Relaxed surfaces of NbON (P21/c)

Miller indices refer to the conventional cell with roughly a = 5.0 Å, b = 5.0 Å, c = 5.2 Å, beta = 100.2°. A slab's termination, or an adsorbate's site, needn't be the most stable one. Unless it was free, the lattice is the bulk crystal's, which may come from another functional.

A (100) slab (12 N, 12 Nb and 12 O atoms), relaxed in r2SCAN+rVV10:
36
Lattice="5.0301 0 0 0 5.1836 0 0 0 28.8792" pbc="T T F"
O 1.4 2.037 7.442
O 1.115 4.629 7.442
Nb 0.367 0.952 8.578
Nb 2.148 3.544 8.578
N 3.797 2.123 9.173
N 3.748 4.715 9.173
N 1.232 2.253 9.927
N 1.284 4.845 9.927
Nb 2.797 0.872 10.543
Nb 4.748 3.464 10.543
O 4.141 0.003 11.669
O 3.404 2.595 11.669
O 1.643 0.913 12.309
O 0.872 3.505 12.309
Nb 0.257 0.057 13.429
Nb 2.258 2.648 13.429
N 3.801 1.265 14.148
N 3.744 3.857 14.148
N 1.229 1.416 14.731
N 1.286 4.008 14.731
Nb 2.772 0.033 15.451
Nb 4.773 2.625 15.451
O 3.388 1.769 16.57
O 4.158 4.36 16.57
O 1.626 0.087 17.21
O 0.889 2.678 17.21
Nb 2.233 1.809 18.336
Nb 0.282 4.401 18.336
N 3.799 0.429 18.952
N 3.747 3.02 18.952
N 1.233 0.559 19.706
N 1.282 3.151 19.706
Nb 4.663 1.729 20.302
Nb 2.882 4.321 20.302
O 3.63 0.645 21.437
O 3.915 3.236 21.437

A (11-1) slab (16 N, 16 Nb and 16 O atoms), relaxed in r2SCAN+rVV10:
48
Lattice="6.5508 0 0 3.109 6.3503 0 0 0 26.3825" pbc="T T F"
O 6.462 4.849 7.467
N 4.752 2.632 7.828
N 2.807 5.693 7.763
O 1.769 0.552 8.177
Nb 4.64 4.632 8.239
Nb 6.288 1.206 8.508
O 7.599 2.785 8.606
Nb 3.046 1.929 8.792
Nb 7.843 4.828 8.815
N 4.432 0.518 9.257
N 3.166 3.865 9.481
O 5.76 4.689 9.833
O 6.588 0.945 10.417
N 2.706 1.635 10.803
N 7.976 4.983 10.992
Nb 4.575 0.744 11.3
O 4.841 2.733 11.492
Nb 2.806 3.601 11.525
Nb 6.144 4.283 11.758
O 4.129 5.141 11.851
Nb 1.326 0.737 12.052
N 7.516 2.861 12.291
N 6.299 6.216 12.527
O 5.891 0.586 12.848
O 3.103 3.274 13.535
N 5.804 3.994 13.856
N 1.478 0.999 14.092
Nb 7.668 3.123 14.331
O 7.975 5.07 14.531
Nb 5.96 5.928 14.625
Nb 6.188 0.259 14.858
O 4.154 1.128 14.89
Nb 4.419 3.116 15.082
N 4.127 5.228 15.391
N 6.289 2.225 15.58
O 2.406 2.915 15.965
O 6.344 5.522 16.549
N 8.938 6.345 16.901
N 4.562 3.342 17.126
Nb 5.949 1.932 17.591
Nb 4.26 5.383 17.568
O 1.395 1.075 17.777
Nb 2.707 2.655 17.875
Nb 7.464 5.578 18.143
O 7.225 3.308 18.206
N 4.242 1.228 18.555
N 2.745 4.518 18.619
O 5.641 5.362 18.916

A (111) slab (16 N, 16 Nb and 16 O atoms), relaxed in r2SCAN+rVV10:
48
Lattice="7.0705 0 0 -2.9671 6.5854 0 0 0 25.2718" pbc="T T F"
O 0.86 3.146 7.427
N 5.033 3.837 7.645
O 3.087 1.445 7.817
N 6.357 0.554 7.921
Nb 0.971 1.514 8.413
Nb 4.77 1.953 8.375
Nb 3.837 5.122 8.631
Nb -0.143 4.38 8.679
O 1.744 5.081 9.009
N -1.46 6 8.966
N -0.438 2.636 9.512
O 3.831 3.324 9.71
O 4.52 0.948 10.15
N 1.687 1.604 10.36
O 3.665 5.805 10.597
N -0.117 4.842 10.762
Nb 1.648 5.814 11.136
Nb -1.508 6.29 11.093
Nb 3.462 2.32 11.426
Nb 0.283 2.771 11.411
N 2.061 3.771 11.747
O 5.345 2.781 11.915
N 3.174 0.397 12.193
O 0.373 1.077 12.418
O -1.944 5.3 12.853
N 2.326 5.981 13.079
O 0.155 3.596 13.357
N 3.439 2.606 13.525
Nb 2.038 4.057 13.846
Nb 5.216 3.607 13.861
Nb 3.851 0.563 14.135
Nb 7.008 0.087 14.179
N 5.616 1.535 14.509
O 1.834 0.572 14.675
N 3.813 4.774 14.912
O 0.979 5.429 15.122
O 1.668 3.054 15.562
N -1.133 3.742 15.76
N -0.111 0.377 16.305
O 3.755 1.296 16.262
Nb 1.662 1.255 16.641
Nb 5.642 1.997 16.593
Nb 0.73 4.425 16.896
Nb 4.528 4.864 16.858
N -0.858 5.823 17.351
O 2.413 4.933 17.455
N 0.467 2.541 17.627
O 4.639 3.231 17.845

A (100) slab (20 N, 20 Nb and 20 O atoms), relaxed in r2SCAN+rVV10 with the first 24 atoms held:
60
Lattice="5.0301 0 0 0 5.1836 0 0 0 38.6759" pbc="T T F"
N 1.232 1.422 14.711
N 1.283 4.014 14.711
Nb 2.756 0.031 15.455
Nb 4.789 2.623 15.455
O 3.409 1.757 16.591
O 4.136 4.349 16.591
O 1.621 0.09 17.187
O 0.894 2.682 17.187
Nb 2.274 1.817 18.323
Nb 0.241 4.409 18.323
N 3.798 0.425 19.067
N 3.747 3.017 19.067
N 1.232 0.588 19.609
N 1.283 3.18 19.609
Nb 4.789 1.789 20.353
Nb 2.756 4.38 20.353
O 3.409 0.923 21.489
O 4.136 3.515 21.489
O 0.894 1.848 22.085
O 1.621 4.44 22.085
Nb 2.274 0.983 23.221
Nb 0.241 3.575 23.221
N 3.747 2.183 23.965
N 3.798 4.775 23.965
O 1.4 2.036 7.436
O 1.115 4.627 7.436
Nb 0.367 0.951 8.571
Nb 2.149 3.543 8.571
N 3.797 2.121 9.168
N 3.748 4.713 9.168
N 1.232 2.252 9.92
N 1.283 4.844 9.92
Nb 2.796 0.871 10.537
Nb 4.749 3.463 10.537
O 4.137 0 11.666
O 3.408 2.591 11.666
O 1.642 0.913 12.301
O 0.873 3.505 12.301
Nb 0.252 0.058 13.42
Nb 2.263 2.65 13.42
N 3.801 1.262 14.16
N 3.744 3.854 14.16
N 1.286 2.343 24.516
N 1.229 4.935 24.516
Nb 4.778 0.955 25.256
Nb 2.767 3.547 25.256
O 3.388 0.1 26.375
O 4.158 2.692 26.375
O 0.893 1.014 27.01
O 1.622 3.606 27.01
Nb 2.234 0.142 28.139
Nb 0.281 2.734 28.139
N 3.747 1.353 28.756
N 3.798 3.945 28.756
N 1.282 1.484 29.508
N 1.233 4.076 29.508
Nb 4.664 0.062 30.105
Nb 2.882 2.654 30.105
O 3.915 1.57 31.24
O 3.63 4.162 31.24
